Relaxed structures from a DFT study of interstitial H inside the layer in free-standing monolayer InSe

They can include metastable forms and reference structures, such as a clean host or a free molecule. Learned potentials proposed many of the starting structures, and made any amorphous part.

A slab (HIn72Se72, net moment 1 μB), relaxed in HSE06:
145
Lattice="24.2335 0 0 -12.1167 20.9868 0 0 0 21" pbc="T T F"
Se -0.003 2.33 7.827
Se 4.043 2.331 7.836
Se 8.082 2.333 7.847
Se 20.171 2.392 7.786
Se 2.021 5.833 7.836
Se 6.06 5.831 7.844
Se 18.17 5.846 7.846
Se -2.013 5.857 7.822
Se -4.035 9.34 7.842
Se 0.008 9.342 7.842
Se 4.042 9.331 7.847
Se 16.157 9.334 7.847
Se -6.051 12.83 7.847
Se -2.009 12.835 7.849
Se 14.143 12.823 7.847
Se -8.066 16.32 7.843
Se -4.025 16.327 7.849
Se 12.128 16.31 7.846
Se -10.07 19.813 7.82
Se -6.042 19.821 7.842
Se 10.138 19.769 7.786
Se 12.121 2.333 7.857
Se 16.148 2.33 7.859
Se 10.099 5.83 7.85
Se 14.136 5.831 7.853
Se 8.079 9.328 7.85
Se 12.118 9.328 7.851
Se 2.033 12.841 7.855
Se 6.061 12.828 7.858
Se 10.099 12.824 7.854
Se 0.02 16.335 7.863
Se 8.072 16.318 7.86
Se 4.065 16.351 7.876
Se -1.999 19.824 7.855
Se 2.057 19.83 7.875
Se 6.15 19.874 7.991
In 8.089 0.001 9.101
In 12.135 0.002 9.112
In 20.401 0.118 9.086
In 2.018 3.496 9.082
In 6.058 3.497 9.096
In 10.097 3.499 9.105
In 14.134 3.504 9.112
In 18.163 3.514 9.094
In 22.205 3.507 9.061
In -4.031 7.004 9.09
In 0.003 7.005 9.09
In 4.038 6.995 9.096
In 8.077 6.995 9.102
In 12.116 6.997 9.105
In 16.153 7.006 9.103
In -6.054 10.498 9.1
In -2.014 10.501 9.098
In 2.026 10.503 9.101
In 6.059 10.492 9.106
In 10.098 10.491 9.105
In 14.139 10.495 9.104
In -8.072 13.992 9.1
In -4.031 13.996 9.102
In 0.009 13.999 9.108
In 4.05 14.006 9.113
In 8.082 13.986 9.113
In 12.125 13.983 9.104
In -10.086 17.492 9.089
In -6.049 17.49 9.098
In -2.009 17.493 9.108
In 2.036 17.498 9.127
In 10.106 17.47 9.095
In -8.068 20.984 9.089
In 12.12 20.975 9.06
In 16.176 0.021 9.15
In 6.087 17.496 9.151
H 21.668 0.849 10.372
In 8.074 0.001 11.9
In 12.111 0 11.912
In 16.129 0.008 11.943
In 24.216 0.001 11.854
In 2.016 3.495 11.881
In 6.053 3.496 11.895
In 10.092 3.499 11.904
In 14.129 3.504 11.912
In 18.152 3.508 11.892
In 22.206 3.483 11.853
In -4.032 6.995 11.89
In -0.006 6.991 11.889
In 4.035 6.992 11.895
In 8.075 6.994 11.901
In 12.114 6.997 11.904
In 16.152 7.003 11.902
In -6.056 10.495 11.899
In -2.018 10.494 11.897
In 2.018 10.49 11.9
In 6.057 10.488 11.904
In 10.097 10.49 11.904
In 14.138 10.494 11.903
In -8.075 13.992 11.899
In -4.036 13.993 11.901
In 0.001 13.99 11.907
In 4.036 13.986 11.913
In 8.079 13.982 11.913
In 12.122 13.984 11.902
In -10.094 17.495 11.889
In -6.057 17.49 11.897
In -2.02 17.49 11.907
In 2.019 17.489 11.927
In 6.051 17.461 11.943
In 10.094 17.464 11.893
In -8.084 20.984 11.889
In 8.062 20.977 12.027
Se -0.014 2.324 13.116
Se 4.031 2.33 13.142
Se -2.02 5.818 13.137
Se 2.014 5.823 13.142
Se 18.176 5.837 13.146
Se -4.037 9.325 13.148
Se -0.001 9.322 13.149
Se -8.078 16.326 13.149
Se 12.124 16.32 13.147
Se -10.108 19.826 13.136
Se -6.064 19.823 13.148
Se 8.071 2.333 13.153
Se 12.111 2.335 13.162
Se 16.15 2.348 13.178
Se 20.184 2.362 13.151
Se 6.054 5.827 13.151
Se 10.095 5.831 13.157
Se 14.135 5.837 13.16
Se 4.036 9.321 13.154
Se 8.077 9.324 13.157
Se 12.118 9.328 13.158
Se 16.158 9.332 13.157
Se -6.056 12.826 13.154
Se -2.02 12.823 13.156
Se 2.017 12.818 13.16
Se 6.058 12.818 13.163
Se 10.103 12.82 13.161
Se 14.142 12.825 13.157
Se -4.041 16.324 13.156
Se -0.005 16.32 13.166
Se 4.027 16.306 13.188
Se 8.089 16.31 13.178
Se -2.027 19.822 13.16
Se 1.999 19.819 13.188
Se 5.999 19.787 13.214
Se 10.118 19.796 13.152

A slab (HIn72Se72, charge -1), relaxed in HSE06:
145
Lattice="24.2335 0 0 -12.1167 20.9868 0 0 0 21" pbc="T T F"
Se -0.002 2.521 7.684
Se -9.931 19.724 7.678
Se 9.934 19.728 7.688
Se 8.081 2.336 7.848
Se 16.152 2.336 7.848
Se 6.063 5.83 7.848
Se 10.099 5.831 7.849
Se 14.134 5.831 7.849
Se 18.169 5.831 7.848
Se -4.041 9.339 7.842
Se 0 9.337 7.848
Se 4.041 9.339 7.843
Se 12.117 9.325 7.849
Se -6.049 12.817 7.843
Se 6.05 12.818 7.843
Se 10.1 12.82 7.848
Se 14.135 12.82 7.848
Se -4.029 16.318 7.848
Se 4.031 16.318 7.848
Se -2.008 19.817 7.843
Se 2.009 19.817 7.843
Se 4.032 2.328 7.872
Se 12.116 2.332 7.854
Se 20.199 2.329 7.873
Se -2.031 5.852 7.859
Se 2.03 5.851 7.859
Se 8.078 9.327 7.854
Se 16.155 9.327 7.854
Se -2.018 12.826 7.851
Se 2.019 12.826 7.851
Se -8.064 16.302 7.859
Se 0.001 16.321 7.851
Se 8.065 16.303 7.859
Se 12.117 16.33 7.873
Se -6.033 19.819 7.859
Se 6.034 19.82 7.859
In 0.006 -0.001 8.578
In 8.098 0.001 9.104
In 16.136 0.002 9.104
In -2.001 3.511 9.096
In 1.998 3.508 9.095
In 6.062 3.5 9.104
In 10.096 3.501 9.104
In 14.136 3.501 9.104
In 18.169 3.501 9.104
In -4.05 7.012 9.104
In 0 7.006 9.102
In 4.05 7.011 9.104
In 8.08 6.993 9.104
In 12.116 6.996 9.104
In 16.153 6.994 9.104
In -6.056 10.495 9.104
In -2.022 10.495 9.103
In 2.022 10.495 9.104
In 6.056 10.495 9.104
In 10.1 10.492 9.104
In 14.133 10.492 9.104
In -8.069 13.973 9.104
In -4.038 13.988 9.103
In 0.001 13.991 9.105
In 4.04 13.988 9.104
In 8.07 13.974 9.104
In 12.117 13.986 9.104
In -10.076 17.501 9.095
In -6.048 17.483 9.102
In -2.017 17.49 9.104
In 2.017 17.49 9.104
In 6.049 17.484 9.103
In 10.078 17.501 9.096
In -8.079 20.962 9.094
In 0 20.984 9.104
In 8.076 20.965 9.097
H -12.103 20.984 10.498
In 8.097 0.002 11.904
In 16.136 0.002 11.904
In -2.001 3.509 11.907
In 1.998 3.507 11.907
In 6.062 3.499 11.902
In 10.096 3.501 11.905
In 14.136 3.501 11.905
In 18.17 3.501 11.903
In -4.05 7.012 11.904
In 0 7.007 11.902
In 4.05 7.011 11.904
In 8.08 6.993 11.905
In 12.116 6.996 11.905
In 16.153 6.994 11.905
In -6.056 10.495 11.905
In -2.022 10.495 11.905
In 2.022 10.494 11.905
In 6.056 10.495 11.905
In 10.1 10.492 11.905
In 14.133 10.492 11.905
In -8.069 13.973 11.904
In -4.039 13.988 11.905
In 0 13.991 11.905
In 4.039 13.988 11.905
In 8.07 13.974 11.904
In 12.117 13.986 11.903
In -10.078 17.502 11.908
In -6.048 17.483 11.902
In -2.017 17.49 11.905
In 2.017 17.49 11.905
In 6.049 17.483 11.902
In 10.079 17.501 11.908
In -8.081 20.963 11.907
In 0 20.984 11.905
In 8.077 20.966 11.908
In 0.004 -0.001 12.412
Se 4.031 2.327 13.133
Se 20.201 2.328 13.133
Se -2.029 5.85 13.146
Se 2.029 5.849 13.145
Se -8.065 16.304 13.145
Se 8.066 16.305 13.145
Se 12.117 16.331 13.133
Se -6.036 19.819 13.145
Se 6.036 19.82 13.146
Se 8.08 2.336 13.16
Se 12.116 2.332 13.155
Se 16.152 2.336 13.16
Se 6.063 5.829 13.16
Se 10.099 5.831 13.161
Se 14.134 5.831 13.161
Se 18.17 5.83 13.16
Se -4.04 9.339 13.166
Se 0 9.336 13.16
Se 4.041 9.338 13.166
Se 8.078 9.327 13.155
Se 12.117 9.325 13.161
Se 16.155 9.327 13.155
Se -6.049 12.818 13.166
Se -2.018 12.826 13.158
Se 2.019 12.826 13.158
Se 6.05 12.818 13.166
Se 10.1 12.821 13.16
Se 14.134 12.821 13.16
Se -4.031 16.318 13.16
Se 0 16.322 13.158
Se 4.032 16.319 13.16
Se -2.009 19.817 13.166
Se 2.009 19.817 13.166
Se -0.001 2.513 13.316
Se -9.939 19.729 13.322
Se 9.94 19.731 13.315

A slab (HIn72Se72, charge -1), relaxed in HSE06:
145
Lattice="24.2335 0 0 -12.1167 20.9868 0 0 0 21" pbc="T T F"
Se 0.077 2.376 7.775
Se 20.131 2.369 7.773
Se 10.099 19.743 7.774
Se 4.063 2.332 7.887
Se 8.085 2.334 7.888
Se 12.113 2.334 7.884
Se 16.138 2.333 7.875
Se -2.016 5.772 7.875
Se 2.033 5.849 7.885
Se 6.064 5.832 7.897
Se 10.099 5.831 7.898
Se 14.135 5.832 7.891
Se 18.169 5.847 7.881
Se -4.036 9.319 7.886
Se 0.001 9.318 7.888
Se 4.045 9.331 7.888
Se 8.08 9.327 7.898
Se 12.118 9.328 7.897
Se 16.154 9.332 7.886
Se -6.058 12.825 7.885
Se -2.018 12.824 7.881
Se 2.022 12.823 7.883
Se 6.059 12.819 7.885
Se 10.1 12.822 7.893
Se 14.14 12.821 7.887
Se -8.083 16.329 7.889
Se -4.039 16.324 7.882
Se 0 16.323 7.878
Se 4.046 16.326 7.879
Se 8.071 16.306 7.877
Se 12.13 16.307 7.884
Se -6.066 19.825 7.89
Se -2.02 19.822 7.884
Se 2.026 19.824 7.879
Se 6.104 19.846 7.866
Se -10.146 19.851 7.877
In 20.38 0.105 9.134
In 24.03 0.121 9.15
In 22.219 3.264 9.147
In 2.027 3.501 9.118
In 6.063 3.493 9.147
In 10.1 3.494 9.146
In 14.138 3.492 9.138
In 18.176 3.498 9.11
In -3.992 6.955 9.114
In -0.041 6.955 9.116
In 4.038 7.001 9.146
In 12.121 6.995 9.148
In 16.162 6.999 9.14
In -6.049 10.488 9.135
In -2.018 10.485 9.131
In 2.015 10.487 9.135
In 6.057 10.496 9.146
In 10.099 10.497 9.149
In 14.142 10.496 9.146
In -8.078 14.001 9.136
In -4.037 13.992 9.133
In 0.001 13.991 9.131
In 4.042 14 9.131
In 8.075 13.994 9.14
In 12.123 13.994 9.143
In -6.064 17.494 9.133
In -2.018 17.489 9.132
In 2.027 17.493 9.125
In 6.072 17.543 9.109
In 10.098 17.488 9.112
In -10.109 17.55 9.116
In -8.135 20.97 9.118
In -4.047 20.985 9.136
In 0.01 20.984 9.131
In 4.093 20.97 9.108
In 8.078 6.995 9.151
H 22.223 1.169 9.797
In 8.078 -0.001 11.934
In 12.122 -0.001 11.929
In -2.016 3.536 11.915
In 2.008 3.49 11.919
In 6.056 3.494 11.944
In 10.1 3.495 11.945
In 14.145 3.494 11.935
In 18.193 3.489 11.911
In -4.02 6.99 11.918
In -0.013 6.99 11.92
In 4.035 6.994 11.943
In 8.077 6.995 11.949
In 12.123 6.994 11.946
In 16.165 6.993 11.937
In -6.054 10.493 11.933
In -2.017 10.491 11.93
In 2.02 10.493 11.933
In 6.058 10.496 11.945
In 10.1 10.498 11.947
In 14.142 10.496 11.944
In -8.075 13.994 11.934
In -4.036 13.992 11.932
In 0.002 13.992 11.93
In 4.041 13.995 11.929
In 8.079 13.999 11.937
In 12.12 13.999 11.939
In -10.092 17.507 11.92
In -6.059 17.491 11.932
In -2.018 17.489 11.931
In 2.024 17.491 11.924
In 6.059 17.506 11.912
In 10.099 17.507 11.913
In -12.08 20.968 11.918
In -8.089 20.977 11.922
In 4.054 20.978 11.911
In 8.056 20.973 11.906
Se -0.001 2.33 13.171
Se 4.036 2.328 13.18
Se 8.081 2.329 13.197
Se 12.122 2.328 13.191
Se 16.165 2.327 13.171
Se 20.2 2.329 13.166
Se 2.015 5.828 13.18
Se 6.058 5.829 13.2
Se 10.101 5.829 13.199
Se 14.142 5.827 13.194
Se 18.185 5.825 13.173
Se -2.017 5.86 13.223
Se -4.038 9.327 13.182
Se 0.003 9.328 13.182
Se 4.039 9.331 13.196
Se 8.079 9.33 13.199
Se 12.12 9.328 13.198
Se 16.161 9.328 13.193
Se -6.055 12.826 13.187
Se -2.017 12.826 13.185
Se 2.021 12.828 13.184
Se 6.058 12.83 13.192
Se 10.099 12.83 13.195
Se 14.14 12.828 13.195
Se -8.076 16.322 13.184
Se -4.035 16.323 13.186
Se 0.003 16.324 13.182
Se 4.042 16.324 13.176
Se 8.078 16.332 13.173
Se 12.119 16.332 13.175
Se -10.069 19.806 13.227
Se -6.055 19.822 13.184
Se -2.015 19.82 13.185
Se 2.023 19.822 13.175
Se 6.038 19.808 13.208
Se 10.098 19.826 13.168

A slab (HIn72Se72, charge +1), relaxed in rev-vdW-DF2:
145
Lattice="24.2958 0 0 -12.1479 21.0408 0 0 0 21" pbc="T T F"
Se 0.013 2.345 7.796
Se 4.056 2.34 7.805
Se 8.099 2.338 7.805
Se 12.142 2.34 7.805
Se 16.185 2.346 7.795
Se 20.247 2.452 7.759
Se 2.029 5.849 7.806
Se 6.076 5.846 7.804
Se 10.122 5.846 7.804
Se 14.169 5.85 7.805
Se -2.019 5.855 7.812
Se 18.217 5.856 7.812
Se 8.099 9.348 7.803
Se -4.049 9.354 7.806
Se 0 9.356 7.803
Se 4.049 9.351 7.805
Se 12.149 9.351 7.805
Se 16.197 9.356 7.803
Se -6.073 12.858 7.805
Se -2.026 12.858 7.805
Se 2.021 12.854 7.802
Se 6.072 12.852 7.804
Se 10.125 12.852 7.803
Se 14.177 12.855 7.802
Se -8.096 16.363 7.803
Se -4.049 16.364 7.804
Se -0.002 16.363 7.803
Se 4.043 16.355 7.808
Se 8.099 16.35 7.793
Se 12.155 16.354 7.809
Se 5.975 19.815 7.758
Se 10.222 19.816 7.756
Se -10.111 19.872 7.81
Se -6.069 19.87 7.802
Se -2.029 19.87 7.801
Se 2.013 19.872 7.808
In 20.247 0 8.597
In 0.049 0.027 9.099
In 4.071 0.006 9.097
In 8.099 0.002 9.096
In 12.127 0.005 9.096
In 16.147 0.029 9.098
In -1.976 3.536 9.099
In 2.049 3.52 9.096
In 6.082 3.513 9.098
In 10.116 3.512 9.097
In 14.149 3.521 9.096
In 18.174 3.536 9.099
In -4.049 7.028 9.1
In 0.015 7.03 9.099
In 4.058 7.017 9.099
In 8.099 7.013 9.098
In 12.139 7.017 9.098
In 16.182 7.03 9.099
In -6.075 10.524 9.098
In -2.023 10.524 9.098
In 2.026 10.519 9.097
In 6.075 10.511 9.096
In 10.122 10.511 9.096
In 14.172 10.519 9.097
In -8.096 14.024 9.096
In -4.049 14.027 9.097
In -0.003 14.024 9.096
In 4.043 14.006 9.095
In 8.099 14 9.094
In 12.155 14.005 9.096
In -10.11 17.527 9.097
In -6.07 17.533 9.096
In -2.028 17.533 9.096
In 2.013 17.527 9.096
In 6.074 17.477 9.096
In 10.124 17.478 9.096
H 20.249 0 10.502
In 0.05 0.027 11.901
In 4.072 0.005 11.903
In 8.099 0.001 11.904
In 12.127 0.004 11.903
In 16.147 0.029 11.901
In -1.975 3.536 11.902
In 2.049 3.52 11.906
In 6.082 3.512 11.905
In 10.116 3.512 11.905
In 14.149 3.521 11.906
In 18.172 3.535 11.902
In -4.049 7.028 11.904
In 0.016 7.03 11.906
In 4.058 7.018 11.906
In 8.099 7.014 11.905
In 12.139 7.018 11.906
In 16.182 7.03 11.906
In -6.075 10.524 11.905
In -2.023 10.524 11.905
In 2.027 10.52 11.905
In 6.075 10.511 11.903
In 10.122 10.511 11.903
In 14.171 10.52 11.905
In -8.096 14.025 11.903
In -4.049 14.027 11.903
In -0.002 14.024 11.903
In 4.043 14.006 11.902
In 8.099 14 11.904
In 12.155 14.005 11.902
In -10.11 17.526 11.901
In -6.07 17.533 11.903
In -2.028 17.533 11.903
In 2.013 17.527 11.901
In 6.074 17.475 11.899
In 10.124 17.477 11.899
In 20.247 -0.001 12.414
Se 0.013 2.344 13.206
Se 4.056 2.339 13.197
Se 8.099 2.337 13.197
Se 12.142 2.338 13.197
Se 16.184 2.345 13.206
Se 20.246 2.453 13.244
Se 2.029 5.849 13.198
Se 6.076 5.846 13.199
Se 10.122 5.845 13.198
Se 14.168 5.849 13.198
Se -2.019 5.855 13.192
Se 18.216 5.855 13.192
Se -4.049 9.354 13.198
Se 0.001 9.357 13.2
Se 4.049 9.353 13.197
Se 8.099 9.35 13.198
Se 12.148 9.352 13.197
Se 16.197 9.357 13.2
Se -6.073 12.859 13.196
Se -2.025 12.859 13.196
Se 2.021 12.856 13.198
Se 6.072 12.853 13.195
Se 10.125 12.852 13.196
Se 14.177 12.856 13.199
Se -8.096 16.364 13.196
Se -4.049 16.364 13.195
Se -0.002 16.364 13.195
Se 4.043 16.355 13.189
Se 8.099 16.351 13.203
Se 12.154 16.355 13.188
Se 5.973 19.813 13.241
Se 10.224 19.813 13.243
Se -10.111 19.871 13.189
Se -6.069 19.869 13.198
Se -2.029 19.869 13.198
Se 2.013 19.87 13.19

A slab (HIn72Se72, net moment 1 μB), relaxed in rev-vdW-DF2:
145
Lattice="24.2958 0 0 -12.1479 21.0408 0 0 0 21" pbc="T T F"
Se 20.214 2.383 7.739
Se 10.146 19.821 7.739
Se 0.003 2.34 7.756
Se 4.056 2.336 7.78
Se 8.104 2.337 7.8
Se 12.152 2.336 7.819
Se 16.187 2.331 7.825
Se 6.076 5.846 7.795
Se 10.124 5.843 7.807
Se 14.169 5.843 7.812
Se -2.022 5.871 7.773
Se 2.027 5.851 7.78
Se 18.211 5.856 7.8
Se -4.05 9.362 7.794
Se 0.006 9.367 7.792
Se 4.051 9.357 7.8
Se 8.097 9.353 7.807
Se 12.146 9.351 7.808
Se 16.195 9.355 7.803
Se -6.07 12.861 7.801
Se -2.016 12.868 7.804
Se 2.037 12.876 7.814
Se 6.074 12.863 7.819
Se 10.12 12.856 7.812
Se 14.175 12.854 7.802
Se -8.089 16.359 7.793
Se -4.036 16.368 7.804
Se 0.021 16.377 7.824
Se 4.075 16.397 7.841
Se 8.087 16.36 7.824
Se 12.152 16.35 7.799
Se -10.099 19.861 7.773
Se -6.057 19.869 7.792
Se -2.003 19.874 7.814
Se 2.065 19.878 7.841
Se 6.192 19.94 8
In 22.261 3.496 9.028
In 12.133 21.037 9.029
In 8.108 -0.001 9.09
In 12.167 0 9.11
In 2.024 3.507 9.058
In 6.073 3.505 9.081
In 10.122 3.506 9.098
In 14.169 3.511 9.112
In 18.213 3.519 9.087
In -4.046 7.02 9.076
In 0.002 7.022 9.071
In 4.048 7.013 9.081
In 8.097 7.012 9.093
In 12.145 7.014 9.099
In 16.192 7.021 9.096
In -6.073 10.523 9.09
In -2.022 10.525 9.085
In 2.028 10.529 9.09
In 6.072 10.519 9.098
In 10.122 10.518 9.099
In 14.172 10.52 9.096
In -8.096 14.027 9.09
In -4.045 14.03 9.092
In 0.006 14.033 9.103
In 4.059 14.044 9.11
In 8.1 14.022 9.111
In 12.152 14.019 9.096
In -10.116 17.533 9.075
In -6.068 17.534 9.085
In -2.017 17.536 9.102
In 2.039 17.542 9.129
In 10.129 17.52 9.086
In -8.09 21.038 9.071
In 16.219 0.018 9.155
In 20.511 0.152 9.157
In 6.1 17.544 9.155
H 21.942 0.979 10.249
In 24.263 0.004 11.836
In 22.258 3.477 11.836
In 8.089 -0.001 11.896
In 2.02 3.504 11.864
In 6.066 3.504 11.888
In 10.114 3.506 11.905
In 14.162 3.511 11.919
In 18.196 3.513 11.893
In -4.05 7.011 11.881
In -0.007 7.007 11.877
In 4.043 7.008 11.888
In 8.093 7.01 11.899
In 12.142 7.014 11.905
In 16.19 7.018 11.902
In -6.075 10.519 11.896
In -2.027 10.517 11.892
In 2.019 10.512 11.896
In 6.069 10.513 11.905
In 10.12 10.515 11.905
In 14.171 10.519 11.903
In -8.1 14.027 11.896
In -4.052 14.026 11.899
In -0.005 14.023 11.909
In 4.041 14.018 11.918
In 8.097 14.016 11.918
In 12.148 14.019 11.902
In -10.126 17.535 11.881
In -6.078 17.533 11.892
In -2.031 17.532 11.909
In 2.018 17.53 11.936
In 10.116 17.509 11.893
In -8.108 21.038 11.876
In -0.012 21.038 11.917
In 16.153 0.007 11.954
In 6.058 17.493 11.954
In 8.052 21.014 12.041
Se -0.014 2.33 13.135
Se 4.035 2.335 13.166
Se 8.086 2.336 13.186
Se 12.136 2.339 13.202
Se 16.189 2.356 13.221
Se 20.237 2.367 13.184
Se -2.029 5.824 13.151
Se 2.015 5.834 13.166
Se 6.065 5.839 13.181
Se 10.116 5.844 13.193
Se 18.22 5.849 13.181
Se 14.167 5.852 13.199
Se -4.05 9.345 13.18
Se -0.007 9.339 13.178
Se 4.042 9.341 13.186
Se 8.094 9.345 13.193
Se 12.146 9.351 13.194
Se 16.197 9.354 13.192
Se 2.015 12.844 13.197
Se 6.069 12.847 13.202
Se -6.076 12.857 13.186
Se -2.031 12.851 13.19
Se 10.127 12.85 13.199
Se 14.175 12.857 13.192
Se 4.027 16.339 13.237
Se 8.11 16.349 13.221
Se -8.105 16.367 13.18
Se -4.059 16.363 13.19
Se -0.014 16.357 13.207
Se 12.151 16.361 13.18
Se 10.144 19.849 13.185
Se -10.142 19.878 13.151
Se -6.088 19.872 13.178
Se -2.042 19.871 13.197
Se 1.991 19.865 13.237
Se 5.997 19.827 13.261

A slab (HIn72Se72, charge -1), relaxed in rev-vdW-DF2:
145
Lattice="24.2958 0 0 -12.1479 21.0408 0 0 0 21" pbc="T T F"
Se 0.072 2.38 7.726
Se 20.184 2.372 7.729
Se 10.122 19.793 7.728
Se 4.068 2.336 7.846
Se 8.103 2.339 7.845
Se 12.143 2.339 7.842
Se 16.18 2.337 7.836
Se -2.024 5.785 7.833
Se 14.171 5.846 7.847
Se 2.034 5.861 7.842
Se 18.215 5.86 7.838
Se -4.048 9.342 7.844
Se -0.002 9.341 7.845
Se 4.053 9.355 7.843
Se 16.194 9.355 7.842
Se -6.076 12.859 7.845
Se -2.026 12.858 7.841
Se 2.024 12.857 7.843
Se 6.073 12.853 7.843
Se 14.174 12.855 7.845
Se 8.089 16.349 7.84
Se -4.052 16.366 7.844
Se -0.002 16.365 7.841
Se 4.055 16.369 7.842
Se 12.159 16.351 7.845
Se -10.18 19.905 7.841
Se -2.028 19.873 7.844
Se 2.03 19.875 7.842
Se 6.117 19.896 7.826
Se 6.076 5.845 7.851
Se 10.123 5.845 7.852
Se 8.099 9.351 7.852
Se 12.148 9.352 7.852
Se 10.124 12.857 7.851
Se -8.108 16.373 7.85
Se -6.086 19.876 7.851
In 8.088 -0.002 9.131
In 20.423 0.099 9.122
In 24.087 0.123 9.143
In 22.276 3.281 9.133
In 2.024 3.507 9.111
In 6.075 3.501 9.138
In 10.123 3.503 9.137
In 14.173 3.501 9.131
In 18.225 3.505 9.104
In -4.006 6.973 9.108
In -0.042 6.973 9.11
In 4.045 7.017 9.137
In 8.096 7.012 9.14
In 12.151 7.012 9.138
In 16.203 7.016 9.132
In -6.067 10.514 9.127
In -2.025 10.512 9.126
In 2.018 10.513 9.128
In 6.07 10.523 9.138
In 10.124 10.524 9.139
In 14.177 10.523 9.137
In -8.101 14.037 9.131
In -4.05 14.028 9.13
In -0.001 14.027 9.128
In 4.051 14.035 9.127
In 8.094 14.029 9.135
In 12.153 14.03 9.138
In -6.082 17.539 9.131
In -2.026 17.534 9.13
In 2.03 17.538 9.124
In 10.123 17.536 9.109
In -10.138 17.596 9.116
In 6.085 17.586 9.108
In -8.159 21.023 9.116
In 0.007 21.038 9.127
In 4.101 21.024 9.106
H 22.29 1.167 9.806
In 8.098 -0.001 11.936
In 12.151 -0.001 11.932
In -2.021 3.549 11.913
In 2.007 3.496 11.92
In 6.068 3.502 11.943
In 10.124 3.504 11.943
In 14.18 3.502 11.935
In 18.241 3.496 11.912
In -4.032 7.007 11.919
In -0.015 7.007 11.921
In 4.043 7.011 11.941
In 8.096 7.012 11.945
In 12.152 7.012 11.943
In 16.205 7.01 11.936
In -6.071 10.519 11.933
In -2.024 10.518 11.932
In 2.023 10.52 11.933
In 6.071 10.522 11.943
In 10.124 10.525 11.945
In 14.176 10.522 11.943
In -8.098 14.029 11.936
In -4.049 14.027 11.936
In 0 14.028 11.934
In 4.049 14.03 11.932
In 8.098 14.035 11.939
In 12.149 14.035 11.942
In -6.076 17.535 11.937
In -2.024 17.534 11.936
In 2.027 17.536 11.93
In -10.119 17.552 11.927
In 6.073 17.551 11.918
In 10.124 17.555 11.917
In -12.101 21.016 11.921
In -8.111 21.029 11.927
In 4.064 21.03 11.916
In 8.071 21.023 11.905
Se -0.006 2.334 13.207
Se 4.043 2.335 13.216
Se 8.1 2.336 13.231
Se 12.151 2.336 13.227
Se 16.206 2.334 13.207
Se 20.255 2.333 13.198
Se 2.018 5.841 13.213
Se 6.072 5.844 13.232
Se 10.124 5.844 13.231
Se 14.177 5.843 13.227
Se 18.23 5.839 13.209
Se -4.051 9.351 13.217
Se 0.002 9.352 13.218
Se 4.047 9.353 13.23
Se 8.098 9.352 13.232
Se 12.149 9.351 13.231
Se 16.2 9.351 13.228
Se -6.073 12.857 13.224
Se -2.024 12.858 13.224
Se 2.025 12.859 13.222
Se 6.072 12.861 13.229
Se 10.123 12.861 13.231
Se 14.174 12.859 13.231
Se -8.098 16.361 13.223
Se -4.047 16.364 13.226
Se 0.001 16.365 13.223
Se 4.051 16.364 13.216
Se 8.099 16.374 13.211
Se 12.147 16.374 13.215
Se -6.07 19.874 13.223
Se -2.022 19.872 13.224
Se 2.026 19.874 13.215
Se 10.123 19.881 13.202
Se -2.024 5.879 13.261
Se -10.087 19.851 13.274
Se 6.05 19.858 13.252
